Relaxed structures from a DFT study of the reaction In (adatom) + Si (top layer) → In (top layer) + Si (adatom) (incorporation of an adatom) on clean Si(001)-2×1, strained by −1.5% in its plane

They can include metastable forms and reference structures, such as a clean host or a free molecule. Learned potentials proposed many of the starting structures, and made any amorphous part.

A slab (H32InSi112, net moment 1 μB), relaxed in r2SCAN+rVV10 with the first 64 atoms held:
145
Lattice="15.1441 0 0 0 15.1441 0 0 0 25" pbc="T T F"
H 1.893 0.771 6
H 5.679 0.771 6
H 9.465 0.771 6
H 13.251 0.771 6
H 1.893 3.015 6
H 5.679 3.015 6
H 9.465 3.015 6
H 13.251 3.015 6
H 1.893 4.557 6
H 5.679 4.557 6
H 9.465 4.557 6
H 13.251 4.557 6
H 1.893 6.801 6
H 5.679 6.801 6
H 9.465 6.801 6
H 13.251 6.801 6
H 1.893 8.343 6
H 5.679 8.343 6
H 9.465 8.343 6
H 13.251 8.343 6
H 1.893 10.587 6
H 5.679 10.587 6
H 9.465 10.587 6
H 13.251 10.587 6
H 1.893 12.129 6
H 5.679 12.129 6
H 9.465 12.129 6
H 13.251 12.129 6
H 1.893 14.373 6
H 5.679 14.373 6
H 9.465 14.373 6
H 13.251 14.373 6
Si 1.893 1.893 6.98
Si 5.679 1.893 6.98
Si 9.465 1.893 6.98
Si 13.251 1.893 6.98
Si 1.893 5.679 6.98
Si 5.679 5.679 6.98
Si 9.465 5.679 6.98
Si 13.251 5.679 6.98
Si 1.893 9.465 6.98
Si 5.679 9.465 6.98
Si 9.465 9.465 6.98
Si 13.251 9.465 6.98
Si 1.893 13.251 6.98
Si 5.679 13.251 6.98
Si 9.465 13.251 6.98
Si 13.251 13.251 6.98
Si 0 1.893 8.354
Si 3.786 1.893 8.354
Si 7.572 1.893 8.354
Si 11.358 1.893 8.354
Si 0 5.679 8.354
Si 3.786 5.679 8.354
Si 7.572 5.679 8.354
Si 11.358 5.679 8.354
Si 0 9.465 8.354
Si 3.786 9.465 8.354
Si 7.572 9.465 8.354
Si 11.358 9.465 8.354
Si 0 13.251 8.354
Si 3.786 13.251 8.354
Si 7.572 13.251 8.354
Si 11.358 13.251 8.354
Si 3.843 0.002 9.722
Si 7.552 -0.001 9.723
Si 15.121 0.001 9.724
Si 3.805 3.787 9.731
Si 7.515 3.787 9.732
Si 11.368 3.786 9.732
Si 15.078 3.787 9.727
Si 3.845 7.568 9.718
Si 7.556 7.571 9.723
Si 11.423 7.568 9.725
Si 15.127 7.571 9.725
Si 3.805 11.36 9.721
Si 7.525 11.358 9.728
Si 11.389 11.362 9.72
Si 15.084 11.359 9.725
Si 11.41 15.142 9.731
Si 1.915 0.003 10.999
Si 1.863 3.789 11.005
Si 9.437 3.788 11.027
Si 9.493 7.543 11
Si 1.921 7.57 10.999
Si 1.87 11.359 11.001
Si 9.461 11.358 11.003
Si 9.479 15.137 11.014
Si 5.702 0.012 11.184
Si 13.275 0.006 11.193
Si 5.654 3.793 11.2
Si 13.218 3.791 11.197
Si 5.7 7.557 11.178
Si 13.283 7.566 11.193
Si 5.655 11.365 11.18
Si 13.229 11.36 11.196
Si 1.888 1.894 12.348
Si 1.901 9.464 12.343
Si 9.549 9.452 12.305
Si 1.888 13.254 12.342
Si 9.461 1.883 12.359
Si 1.891 5.683 12.353
Si 9.449 5.676 12.38
Si 9.475 13.236 12.361
Si 5.677 1.897 12.615
Si 13.243 1.897 12.616
Si 5.689 5.685 12.627
Si 13.238 5.68 12.624
Si 5.662 9.458 12.57
Si 13.269 9.462 12.605
Si 5.654 13.263 12.594
Si 13.254 13.259 12.612
Si 7.709 9.479 13.718
Si 3.685 1.787 13.888
Si 11.254 1.796 13.897
Si 0.09 2.007 13.892
Si 7.659 2.026 13.903
Si 0.091 5.572 13.895
Si 7.675 5.613 13.913
Si 3.693 5.797 13.89
Si 11.249 5.803 13.91
Si 11.289 9.306 13.88
Si 3.699 9.353 13.885
Si 0.11 9.574 13.887
Si 0.098 13.142 13.889
Si 7.639 13.221 13.866
Si 3.68 13.377 13.888
Si 11.268 13.391 13.894
Si 0.987 0.005 14.631
Si 8.579 0.048 14.648
Si 2.796 3.794 14.629
Si 10.358 3.801 14.631
Si 0.993 7.571 14.643
Si 10.519 11.338 14.631
Si 2.805 11.362 14.618
Si 8.428 7.585 14.906
Si 8.242 11.323 15.107
Si 3.202 0.009 15.393
Si 10.789 0.017 15.403
Si 0.583 3.788 15.386
Si 8.146 3.807 15.38
Si 3.221 7.578 15.393
Si 10.783 7.58 15.427
Si 0.594 11.358 15.381
In 7.362 9.287 16.81

A slab (H32InSi112, net moment 1 μB), relaxed in r2SCAN+rVV10 with the first 64 atoms held:
145
Lattice="15.1441 0 0 0 15.1441 0 0 0 25" pbc="T T F"
H 1.893 0.771 6
H 5.679 0.771 6
H 9.465 0.771 6
H 13.251 0.771 6
H 1.893 3.015 6
H 5.679 3.015 6
H 9.465 3.015 6
H 13.251 3.015 6
H 1.893 4.557 6
H 5.679 4.557 6
H 9.465 4.557 6
H 13.251 4.557 6
H 1.893 6.801 6
H 5.679 6.801 6
H 9.465 6.801 6
H 13.251 6.801 6
H 1.893 8.343 6
H 5.679 8.343 6
H 9.465 8.343 6
H 13.251 8.343 6
H 1.893 10.587 6
H 5.679 10.587 6
H 9.465 10.587 6
H 13.251 10.587 6
H 1.893 12.129 6
H 5.679 12.129 6
H 9.465 12.129 6
H 13.251 12.129 6
H 1.893 14.373 6
H 5.679 14.373 6
H 9.465 14.373 6
H 13.251 14.373 6
Si 1.893 1.893 6.98
Si 5.679 1.893 6.98
Si 9.465 1.893 6.98
Si 13.251 1.893 6.98
Si 1.893 5.679 6.98
Si 5.679 5.679 6.98
Si 9.465 5.679 6.98
Si 13.251 5.679 6.98
Si 1.893 9.465 6.98
Si 5.679 9.465 6.98
Si 9.465 9.465 6.98
Si 13.251 9.465 6.98
Si 1.893 13.251 6.98
Si 5.679 13.251 6.98
Si 9.465 13.251 6.98
Si 13.251 13.251 6.98
Si 0 1.893 8.354
Si 3.786 1.893 8.354
Si 7.572 1.893 8.354
Si 11.358 1.893 8.354
Si 0 5.679 8.354
Si 3.786 5.679 8.354
Si 7.572 5.679 8.354
Si 11.358 5.679 8.354
Si 0 9.465 8.354
Si 3.786 9.465 8.354
Si 7.572 9.465 8.354
Si 11.358 9.465 8.354
Si 0 13.251 8.354
Si 3.786 13.251 8.354
Si 7.572 13.251 8.354
Si 11.358 13.251 8.354
Si 3.811 0 9.725
Si 11.378 0 9.724
Si 15.087 0.002 9.723
Si 3.851 3.787 9.727
Si 7.558 3.787 9.729
Si 11.416 3.787 9.73
Si 15.124 3.787 9.73
Si 3.805 7.571 9.725
Si 7.509 7.57 9.726
Si 11.374 7.57 9.722
Si 15.087 7.568 9.718
Si 3.848 11.359 9.725
Si 7.541 11.361 9.721
Si 11.405 11.357 9.728
Si 15.126 11.361 9.722
Si 7.522 15.141 9.733
Si 1.872 0.003 10.998
Si 1.922 3.789 11.004
Si 9.492 3.788 11.017
Si 1.866 7.571 10.999
Si 9.439 7.553 11.002
Si 1.918 11.361 11.001
Si 9.47 11.36 11.005
Si 9.454 15.134 11.018
Si 5.657 0.002 11.196
Si 13.227 0.011 11.185
Si 5.71 3.791 11.196
Si 13.275 3.789 11.2
Si 5.648 7.57 11.194
Si 13.23 7.557 11.175
Si 5.7 11.36 11.199
Si 13.274 11.365 11.179
Si 1.895 1.893 12.347
Si 1.884 9.465 12.342
Si 9.356 9.456 12.311
Si 1.899 13.255 12.344
Si 9.468 1.889 12.354
Si 1.893 5.683 12.352
Si 9.468 5.677 12.37
Si 9.443 13.236 12.364
Si 5.684 1.897 12.613
Si 13.249 1.895 12.619
Si 5.689 5.682 12.619
Si 13.244 5.683 12.622
Si 5.668 9.462 12.612
Si 13.276 9.457 12.568
Si 5.686 13.256 12.618
Si 13.273 13.26 12.597
Si 11.225 9.486 13.712
Si 0.099 1.782 13.889
Si 7.673 1.799 13.891
Si 3.693 2.008 13.889
Si 11.261 2.024 13.903
Si 3.694 5.573 13.893
Si 11.253 5.588 13.902
Si 0.092 5.794 13.891
Si 7.672 5.81 13.911
Si 0.09 9.351 13.888
Si 7.643 9.352 13.89
Si 3.678 9.576 13.885
Si 3.693 13.142 13.888
Si 11.285 13.234 13.869
Si 7.678 13.34 13.894
Si 0.105 13.375 13.888
Si 2.8 0.003 14.63
Si 0.988 3.789 14.629
Si 8.564 3.806 14.633
Si 2.793 7.573 14.638
Si 0.984 11.361 14.617
Si 10.323 0.049 14.653
Si 10.441 7.568 14.823
Si 8.223 11.338 14.958
Si 10.602 11.332 15.049
Si 0.584 0.006 15.394
Si 8.116 0.004 15.377
Si 3.202 3.788 15.385
Si 10.777 3.803 15.39
Si 0.568 7.574 15.393
Si 8.101 7.597 15.421
Si 3.193 11.359 15.38
In 11.229 9.326 16.76

A slab (H32InSi112, net moment 1 μB), relaxed in r2SCAN+rVV10 with the first 64 atoms held:
145
Lattice="15.1441 0 0 0 15.1441 0 0 0 25" pbc="T T F"
H 1.893 0.771 6
H 5.679 0.771 6
H 9.465 0.771 6
H 13.251 0.771 6
H 1.893 3.015 6
H 5.679 3.015 6
H 9.465 3.015 6
H 13.251 3.015 6
H 1.893 4.557 6
H 5.679 4.557 6
H 9.465 4.557 6
H 13.251 4.557 6
H 1.893 6.801 6
H 5.679 6.801 6
H 9.465 6.801 6
H 13.251 6.801 6
H 1.893 8.343 6
H 5.679 8.343 6
H 9.465 8.343 6
H 13.251 8.343 6
H 1.893 10.587 6
H 5.679 10.587 6
H 9.465 10.587 6
H 13.251 10.587 6
H 1.893 12.129 6
H 5.679 12.129 6
H 9.465 12.129 6
H 13.251 12.129 6
H 1.893 14.373 6
H 5.679 14.373 6
H 9.465 14.373 6
H 13.251 14.373 6
Si 1.893 1.893 6.98
Si 5.679 1.893 6.98
Si 9.465 1.893 6.98
Si 13.251 1.893 6.98
Si 1.893 5.679 6.98
Si 5.679 5.679 6.98
Si 9.465 5.679 6.98
Si 13.251 5.679 6.98
Si 1.893 9.465 6.98
Si 5.679 9.465 6.98
Si 9.465 9.465 6.98
Si 13.251 9.465 6.98
Si 1.893 13.251 6.98
Si 5.679 13.251 6.98
Si 9.465 13.251 6.98
Si 13.251 13.251 6.98
Si 0 1.893 8.354
Si 3.786 1.893 8.354
Si 7.572 1.893 8.354
Si 11.358 1.893 8.354
Si 0 5.679 8.354
Si 3.786 5.679 8.354
Si 7.572 5.679 8.354
Si 11.358 5.679 8.354
Si 0 9.465 8.354
Si 3.786 9.465 8.354
Si 7.572 9.465 8.354
Si 11.358 9.465 8.354
Si 0 13.251 8.354
Si 3.786 13.251 8.354
Si 7.572 13.251 8.354
Si 11.358 13.251 8.354
Si 3.812 3.795 9.697
Si 7.546 3.791 9.72
Si 11.39 3.792 9.737
Si 15.119 3.792 9.715
Si 3.828 7.571 9.737
Si 11.376 7.561 9.748
Si 15.097 7.576 9.716
Si 3.848 11.367 9.721
Si 7.571 11.359 9.74
Si 11.399 11.364 9.745
Si 15.124 11.36 9.723
Si 3.786 15.134 9.707
Si 7.513 15.142 9.717
Si 11.38 15.138 9.722
Si 15.094 15.14 9.711
Si 7.555 7.557 9.76
Si 1.866 0 11.003
Si 1.904 3.79 10.997
Si 9.461 3.79 11.039
Si 1.878 7.579 10.998
Si 1.92 11.359 10.996
Si 9.44 15.09 10.998
Si 5.662 3.822 11.126
Si 9.473 7.508 11.103
Si 9.484 11.326 11.073
Si 5.632 15.118 11.146
Si 13.272 3.812 11.17
Si 5.684 7.575 11.214
Si 13.251 7.599 11.182
Si 5.707 11.382 11.183
Si 13.279 11.364 11.188
Si 13.245 15.129 11.165
Si 1.91 1.898 12.34
Si 9.504 1.85 12.299
Si 1.883 5.683 12.339
Si 1.896 9.47 12.348
Si 1.898 13.249 12.344
Si 9.517 9.422 12.418
Si 9.47 13.251 12.423
Si 5.588 1.904 12.459
Si 13.338 1.899 12.531
Si 9.423 5.586 12.532
Si 5.657 5.66 12.615
Si 13.27 5.702 12.589
Si 5.669 9.501 12.594
Si 13.241 9.487 12.614
Si 5.684 13.271 12.628
Si 13.265 13.256 12.606
Si 7.583 1.869 13.63
Si 11.353 1.891 13.746
Si 0.123 1.79 13.879
Si 3.71 2.015 13.88
Si 3.672 5.567 13.877
Si 0.096 5.813 13.887
Si 0.092 9.368 13.878
Si 11.293 9.463 13.944
Si 3.694 9.594 13.887
Si 7.641 9.557 13.864
Si 3.69 13.142 13.888
Si 11.29 13.203 13.9
Si 0.106 13.374 13.887
Si 7.552 5.57 14.015
Si 11.387 5.934 13.999
Si 7.639 13.412 13.985
Si 2.816 0.012 14.619
Si 0.993 3.806 14.615
Si 10.551 3.889 14.579
Si 2.805 7.584 14.618
Si 0.991 11.366 14.628
Si 8.658 11.456 14.638
Si 10.757 0.04 15.024
Si 8.401 0.171 15.129
Si 8.268 3.628 15.092
In 8.717 7.582 15.141
Si 10.865 11.362 15.323
Si 0.6 0.013 15.384
Si 3.212 3.789 15.382
Si 0.589 7.593 15.377
Si 3.208 11.367 15.393
Si 11.282 7.698 15.539
Si 7.021 1.85 15.985

A slab (H32InSi112, net moment 1 μB), relaxed in r2SCAN+rVV10 with the first 64 atoms held:
145
Lattice="15.1441 0 0 0 15.1441 0 0 0 25" pbc="T T F"
H 1.893 0.771 6
H 5.679 0.771 6
H 9.465 0.771 6
H 13.251 0.771 6
H 1.893 3.015 6
H 5.679 3.015 6
H 9.465 3.015 6
H 13.251 3.015 6
H 1.893 4.557 6
H 5.679 4.557 6
H 9.465 4.557 6
H 13.251 4.557 6
H 1.893 6.801 6
H 5.679 6.801 6
H 9.465 6.801 6
H 13.251 6.801 6
H 1.893 8.343 6
H 5.679 8.343 6
H 9.465 8.343 6
H 13.251 8.343 6
H 1.893 10.587 6
H 5.679 10.587 6
H 9.465 10.587 6
H 13.251 10.587 6
H 1.893 12.129 6
H 5.679 12.129 6
H 9.465 12.129 6
H 13.251 12.129 6
H 1.893 14.373 6
H 5.679 14.373 6
H 9.465 14.373 6
H 13.251 14.373 6
Si 1.893 1.893 6.98
Si 5.679 1.893 6.98
Si 9.465 1.893 6.98
Si 13.251 1.893 6.98
Si 1.893 5.679 6.98
Si 5.679 5.679 6.98
Si 9.465 5.679 6.98
Si 13.251 5.679 6.98
Si 1.893 9.465 6.98
Si 5.679 9.465 6.98
Si 9.465 9.465 6.98
Si 13.251 9.465 6.98
Si 1.893 13.251 6.98
Si 5.679 13.251 6.98
Si 9.465 13.251 6.98
Si 13.251 13.251 6.98
Si 0 1.893 8.354
Si 3.786 1.893 8.354
Si 7.572 1.893 8.354
Si 11.358 1.893 8.354
Si 0 5.679 8.354
Si 3.786 5.679 8.354
Si 7.572 5.679 8.354
Si 11.358 5.679 8.354
Si 0 9.465 8.354
Si 3.786 9.465 8.354
Si 7.572 9.465 8.354
Si 11.358 9.465 8.354
Si 0 13.251 8.354
Si 3.786 13.251 8.354
Si 7.572 13.251 8.354
Si 11.358 13.251 8.354
Si 15.133 -0.001 9.714
Si 3.785 3.794 9.704
Si 7.529 3.79 9.73
Si 11.373 3.79 9.727
Si 15.089 3.788 9.714
Si 3.852 7.57 9.725
Si 7.568 7.564 9.748
Si 15.129 7.572 9.715
Si 3.817 11.367 9.731
Si 7.533 11.358 9.745
Si 11.362 11.364 9.74
Si 15.09 11.361 9.718
Si 3.821 15.135 9.697
Si 7.557 15.139 9.725
Si 11.416 15.139 9.728
Si 11.395 7.563 9.752
Si 1.917 0.003 11
Si 1.864 3.787 11.002
Si 9.453 3.783 11.037
Si 1.919 7.576 10.994
Si 1.873 11.363 10.997
Si 9.49 15.101 11.021
Si 5.63 3.821 11.136
Si 9.481 7.521 11.094
Si 9.445 11.344 11.073
Si 5.669 15.125 11.129
Si 13.294 0.001 11.168
Si 13.236 3.793 11.167
Si 5.707 7.572 11.197
Si 13.287 7.576 11.176
Si 5.667 11.39 11.206
Si 13.233 11.369 11.173
Si 1.911 1.895 12.347
Si 9.528 1.864 12.331
Si 1.883 5.685 12.338
Si 1.89 9.468 12.339
Si 1.898 13.254 12.344
Si 9.465 9.442 12.422
Si 9.446 13.236 12.447
Si 5.597 1.897 12.46
Si 9.42 5.603 12.495
Si 13.302 1.899 12.564
Si 5.651 5.668 12.611
Si 13.268 5.68 12.585
Si 5.645 9.483 12.591
Si 13.269 9.478 12.578
Si 5.681 13.301 12.634
Si 13.277 13.262 12.588
Si 7.591 1.856 13.634
Si 11.335 1.782 13.834
Si 3.718 1.79 13.884
Si 0.113 2.005 13.878
Si 0.096 5.567 13.882
Si 3.67 5.807 13.878
Si 11.332 9.314 13.906
Si 3.675 9.361 13.883
Si 0.095 9.579 13.875
Si 7.6 9.558 13.871
Si 0.104 13.145 13.884
Si 3.686 13.388 13.894
Si 11.324 13.435 13.895
Si 7.559 5.545 13.985
Si 11.353 5.872 13.956
Si 7.642 13.472 13.979
Si 1.003 0.003 14.623
Si 2.808 3.79 14.613
Si 10.549 3.815 14.571
Si 0.98 7.575 14.624
Si 2.798 11.375 14.62
Si 10.582 11.384 14.61
Si 8.297 11.466 14.934
Si 8.508 0.189 15.132
Si 8.259 3.619 15.101
In 8.66 7.57 15.125
Si 3.221 0.023 15.393
Si 10.893 0.064 15.405
Si 0.592 3.783 15.378
Si 3.196 7.582 15.389
Si 0.582 11.359 15.375
Si 11.239 7.609 15.558
Si 7.045 1.806 15.973

A slab (H32InSi112, net moment 1 μB), relaxed in r2SCAN+rVV10 with the first 64 atoms held:
145
Lattice="15.1441 0 0 0 15.1441 0 0 0 25" pbc="T T F"
H 1.893 0.771 6
H 5.679 0.771 6
H 9.465 0.771 6
H 13.251 0.771 6
H 1.893 3.015 6
H 5.679 3.015 6
H 9.465 3.015 6
H 13.251 3.015 6
H 1.893 4.557 6
H 5.679 4.557 6
H 9.465 4.557 6
H 13.251 4.557 6
H 1.893 6.801 6
H 5.679 6.801 6
H 9.465 6.801 6
H 13.251 6.801 6
H 1.893 8.343 6
H 5.679 8.343 6
H 9.465 8.343 6
H 13.251 8.343 6
H 1.893 10.587 6
H 5.679 10.587 6
H 9.465 10.587 6
H 13.251 10.587 6
H 1.893 12.129 6
H 5.679 12.129 6
H 9.465 12.129 6
H 13.251 12.129 6
H 1.893 14.373 6
H 5.679 14.373 6
H 9.465 14.373 6
H 13.251 14.373 6
Si 1.893 1.893 6.98
Si 5.679 1.893 6.98
Si 9.465 1.893 6.98
Si 13.251 1.893 6.98
Si 1.893 5.679 6.98
Si 5.679 5.679 6.98
Si 9.465 5.679 6.98
Si 13.251 5.679 6.98
Si 1.893 9.465 6.98
Si 5.679 9.465 6.98
Si 9.465 9.465 6.98
Si 13.251 9.465 6.98
Si 1.893 13.251 6.98
Si 5.679 13.251 6.98
Si 9.465 13.251 6.98
Si 13.251 13.251 6.98
Si 0 1.893 8.354
Si 3.786 1.893 8.354
Si 7.572 1.893 8.354
Si 11.358 1.893 8.354
Si 0 5.679 8.354
Si 3.786 5.679 8.354
Si 7.572 5.679 8.354
Si 11.358 5.679 8.354
Si 0 9.465 8.354
Si 3.786 9.465 8.354
Si 7.572 9.465 8.354
Si 11.358 9.465 8.354
Si 0 13.251 8.354
Si 3.786 13.251 8.354
Si 7.572 13.251 8.354
Si 11.358 13.251 8.354
Si 3.822 0.009 9.698
Si 7.557 0.005 9.725
Si 11.416 0.005 9.728
Si 15.133 0.001 9.714
Si 3.818 3.777 9.73
Si 7.533 3.786 9.745
Si 11.362 3.781 9.739
Si 15.09 3.783 9.717
Si 3.853 7.574 9.725
Si 7.568 7.581 9.748
Si 15.129 7.572 9.716
Si 3.784 11.35 9.704
Si 7.529 11.354 9.73
Si 11.372 11.354 9.728
Si 15.088 11.356 9.714
Si 11.394 7.581 9.752
Si 9.491 0.043 11.021
Si 1.873 3.782 10.997
Si 1.919 7.569 10.994
Si 1.864 11.357 11.002
Si 9.453 11.361 11.038
Si 1.917 15.142 11
Si 5.67 0.019 11.13
Si 9.445 3.799 11.072
Si 9.48 7.623 11.094
Si 5.63 11.323 11.136
Si 13.294 -0.001 11.169
Si 5.667 3.754 11.206
Si 13.233 3.776 11.172
Si 5.708 7.572 11.198
Si 13.287 7.568 11.176
Si 13.235 11.352 11.168
Si 1.898 1.89 12.344
Si 1.889 5.676 12.337
Si 1.883 9.46 12.339
Si 1.91 13.25 12.347
Si 9.528 13.28 12.331
Si 9.445 1.908 12.445
Si 9.464 5.701 12.421
Si 9.419 9.54 12.497
Si 5.597 13.246 12.461
Si 5.683 1.844 12.635
Si 13.276 1.883 12.587
Si 5.646 5.66 12.592
Si 13.269 5.667 12.578
Si 5.652 9.476 12.611
Si 13.267 9.465 12.585
Si 13.301 13.245 12.565
Si 7.591 13.285 13.633
Si 11.333 13.364 13.834
Si 11.324 1.713 13.895
Si 3.687 1.758 13.893
Si 0.104 1.998 13.883
Si 0.095 5.564 13.874
Si 7.601 5.58 13.871
Si 3.675 5.785 13.882
Si 11.331 5.828 13.906
Si 3.67 9.339 13.879
Si 0.095 9.576 13.883
Si 0.113 13.138 13.877
Si 3.717 13.355 13.884
Si 7.644 1.675 13.978
Si 11.354 9.273 13.956
Si 7.558 9.597 13.986
Si 2.797 3.771 14.619
Si 10.574 3.761 14.607
Si 0.98 7.568 14.623
Si 10.551 11.33 14.572
Si 2.808 11.356 14.614
Si 1.003 15.14 14.622
Si 8.291 3.676 14.953
In 8.657 7.571 15.124
Si 8.261 11.524 15.103
Si 8.509 14.955 15.127
Si 0.582 3.784 15.374
Si 3.197 7.564 15.387
Si 0.592 11.36 15.378
Si 3.221 15.123 15.392
Si 10.892 15.082 15.406
Si 11.237 7.535 15.556
Si 7.047 13.338 15.973

A slab (H32InSi112, net moment 1 μB), relaxed in r2SCAN+rVV10 with the first 64 atoms held:
145
Lattice="15.1441 0 0 0 15.1441 0 0 0 25" pbc="T T F"
H 1.893 0.771 6
H 5.679 0.771 6
H 9.465 0.771 6
H 13.251 0.771 6
H 1.893 3.015 6
H 5.679 3.015 6
H 9.465 3.015 6
H 13.251 3.015 6
H 1.893 4.557 6
H 5.679 4.557 6
H 9.465 4.557 6
H 13.251 4.557 6
H 1.893 6.801 6
H 5.679 6.801 6
H 9.465 6.801 6
H 13.251 6.801 6
H 1.893 8.343 6
H 5.679 8.343 6
H 9.465 8.343 6
H 13.251 8.343 6
H 1.893 10.587 6
H 5.679 10.587 6
H 9.465 10.587 6
H 13.251 10.587 6
H 1.893 12.129 6
H 5.679 12.129 6
H 9.465 12.129 6
H 13.251 12.129 6
H 1.893 14.373 6
H 5.679 14.373 6
H 9.465 14.373 6
H 13.251 14.373 6
Si 1.893 1.893 6.98
Si 5.679 1.893 6.98
Si 9.465 1.893 6.98
Si 13.251 1.893 6.98
Si 1.893 5.679 6.98
Si 5.679 5.679 6.98
Si 9.465 5.679 6.98
Si 13.251 5.679 6.98
Si 1.893 9.465 6.98
Si 5.679 9.465 6.98
Si 9.465 9.465 6.98
Si 13.251 9.465 6.98
Si 1.893 13.251 6.98
Si 5.679 13.251 6.98
Si 9.465 13.251 6.98
Si 13.251 13.251 6.98
Si 0 1.893 8.354
Si 3.786 1.893 8.354
Si 7.572 1.893 8.354
Si 11.358 1.893 8.354
Si 0 5.679 8.354
Si 3.786 5.679 8.354
Si 7.572 5.679 8.354
Si 11.358 5.679 8.354
Si 0 9.465 8.354
Si 3.786 9.465 8.354
Si 7.572 9.465 8.354
Si 11.358 9.465 8.354
Si 0 13.251 8.354
Si 3.786 13.251 8.354
Si 7.572 13.251 8.354
Si 11.358 13.251 8.354
Si 3.79 0.001 9.714
Si 7.507 0.003 9.732
Si 11.356 0 9.735
Si 15.1 0.009 9.699
Si 3.84 3.782 9.717
Si 7.579 3.784 9.748
Si 11.402 3.784 9.742
Si 15.108 3.78 9.734
Si 3.804 7.573 9.718
Si 7.543 7.577 9.743
Si 11.38 7.573 9.737
Si 15.086 7.575 9.719
Si 15.142 11.349 9.704
Si 3.838 11.362 9.713
Si 7.562 11.354 9.73
Si 11.401 11.359 9.727
Si 1.861 0 11.001
Si 9.419 0.007 11.047
Si 1.912 3.782 10.995
Si 1.869 7.571 10.998
Si 9.484 11.34 11.042
Si 1.919 11.358 11
Si 13.25 0.021 11.133
Si 9.504 3.79 11.083
Si 9.466 7.586 11.063
Si 13.295 11.321 11.136
Si 5.627 0.008 11.171
Si 5.698 3.777 11.171
Si 13.257 3.765 11.213
Si 5.655 7.577 11.171
Si 13.239 7.576 11.189
Si 5.693 11.373 11.163
Si 1.886 1.892 12.345
Si 1.889 5.675 12.338
Si 1.895 9.464 12.342
Si 1.868 13.25 12.344
Si 9.483 1.891 12.448
Si 9.508 5.697 12.435
Si 9.547 9.477 12.439
Si 9.381 13.235 12.385
Si 13.329 13.245 12.457
Si 13.246 1.85 12.63
Si 5.653 1.89 12.597
Si 5.641 5.677 12.565
Si 13.261 5.676 12.597
Si 5.638 9.483 12.563
Si 13.256 9.477 12.61
Si 5.627 13.263 12.581
Si 11.347 13.245 13.652
Si 7.612 9.516 13.824
Si 7.606 1.7 13.909
Si 0.095 1.763 13.892
Si 3.677 2.01 13.889
Si 3.681 5.57 13.874
Si 7.591 5.717 13.861
Si 0.096 5.788 13.877
Si 11.338 5.83 13.947
Si 0.097 9.343 13.876
Si 3.684 9.595 13.886
Si 3.66 13.15 13.877
Si 0.062 13.355 13.882
Si 7.552 13.486 13.918
Si 11.287 1.726 13.978
Si 11.344 9.414 14.003
Si 8.435 11.498 14.532
Si 2.772 0.009 14.623
Si 8.403 3.724 14.564
Si 0.977 3.779 14.621
Si 2.802 7.581 14.614
Si 0.967 11.354 14.615
Si 10.691 3.787 14.92
Si 10.715 11.451 15.115
Si 10.44 14.96 15.142
In 8.84 7.621 15.152
Si 3.196 3.794 15.38
Si 0.587 7.567 15.376
Si 3.185 11.375 15.383
Si 0.555 15.126 15.39
Si 8.057 0.009 15.469
Si 11.399 7.598 15.568
Si 11.894 13.321 15.986
